Relaxed surfaces of AlSi3Ge8La12 (Amm2)

Miller indices refer to the conventional cell with roughly a = 8.2 Å, b = 13.7 Å, c = 11.4 Å. A slab's termination, or an adsorbate's site, needn't be the most stable one. Unless it was free, the lattice is the bulk crystal's, which may come from another functional.

A (001) slab (2 Al, 16 Ge, 24 La and 6 Si atoms, net moment 3.3 μB), relaxed in RPBE with the first 24 atoms held:
48
Lattice="8.298 0 0 0 13.8798 0 0 0 24.6635" pbc="T T F"
La 2.116 2.29 6.658
La 6.182 2.29 6.658
La 2.073 6.94 6.662
La 6.225 6.94 6.662
La 2.116 11.589 6.658
La 6.182 11.589 6.658
Ge 0 4.608 7.282
Ge 4.149 4.632 7.296
Ge 4.149 9.248 7.296
Ge 0 9.271 7.282
Al 0 0 7.373
Si 4.149 0 7.482
Si 2.097 0 8.981
Si 6.201 0 8.981
Ge 2.079 4.62 9.064
Ge 6.219 4.62 9.064
Ge 2.079 9.26 9.064
Ge 6.219 9.26 9.064
La 0 2.297 9.789
La 4.149 2.28 9.809
La 0 6.94 9.766
La 4.149 6.94 9.828
La 0 11.583 9.789
La 4.149 11.6 9.809
La 2.07 0 12.376
La 6.228 0 12.376
La 2.11 4.628 12.367
La 6.188 4.628 12.367
La 2.11 9.252 12.367
La 6.188 9.252 12.367
Ge 0 2.323 13.1
Ge 4.149 2.308 13.126
Ge 0 11.557 13.1
Ge 4.149 11.572 13.126
Al 0 6.94 13.166
Si 4.149 6.94 13.197
Si 2.103 6.94 14.734
Si 6.195 6.94 14.734
Ge 2.074 2.329 14.891
Ge 6.224 2.329 14.891
Ge 2.074 11.551 14.891
Ge 6.224 11.551 14.891
La 0 0 15.512
La 4.149 0 15.511
La 0 4.665 15.503
La 4.149 4.693 15.517
La 0 9.215 15.503
La 4.149 9.186 15.517

A (001) slab with N added as an adsorbate (2 Al, 16 Ge, 24 La, 1 N and 6 Si atoms, net moment 3.3 μB), relaxed in RPBE with the first 24 atoms held:
49
Lattice="8.298 0 0 0 13.8798 0 0 0 24.6635" pbc="T T F"
La 0 0 6.685
La 4.149 0 6.681
La 0 4.658 6.675
La 4.149 4.684 6.659
La 0 9.222 6.675
La 4.149 9.196 6.659
Ge 2.075 2.324 7.306
Ge 6.223 2.324 7.306
Ge 2.075 11.556 7.306
Ge 6.223 11.556 7.306
Si 2.101 6.94 7.429
Si 6.197 6.94 7.429
Si 4.149 6.94 8.947
Al 0 6.94 9.004
Ge 0 2.331 9.096
Ge 4.149 2.306 9.074
Ge 0 11.549 9.096
Ge 4.149 11.574 9.074
La 2.076 0 9.828
La 6.222 0 9.828
La 2.108 4.638 9.813
La 6.19 4.638 9.813
La 2.108 9.242 9.813
La 6.19 9.242 9.813
La 0 2.307 12.328
La 4.149 2.293 12.389
La 0 6.936 12.416
La 4.149 6.926 12.367
La 0 11.578 12.435
La 4.149 11.6 12.367
Ge 2.08 4.607 13.117
Ge 6.218 4.607 13.117
Ge 2.079 9.251 13.096
Ge 6.219 9.251 13.096
Si 2.1 0.021 13.194
Si 6.198 0.021 13.194
Al 0 13.739 14.733
Si 4.149 13.848 14.703
Ge 0 4.626 14.862
Ge 4.149 4.634 14.863
Ge 0 9.236 14.901
Ge 4.149 9.214 14.882
La 2.078 6.947 15.511
La 6.22 6.947 15.511
La 2.156 11.513 15.516
La 6.142 11.513 15.516
La 1.961 2.198 15.635
La 6.337 2.198 15.635
N 0 1.142 16.108
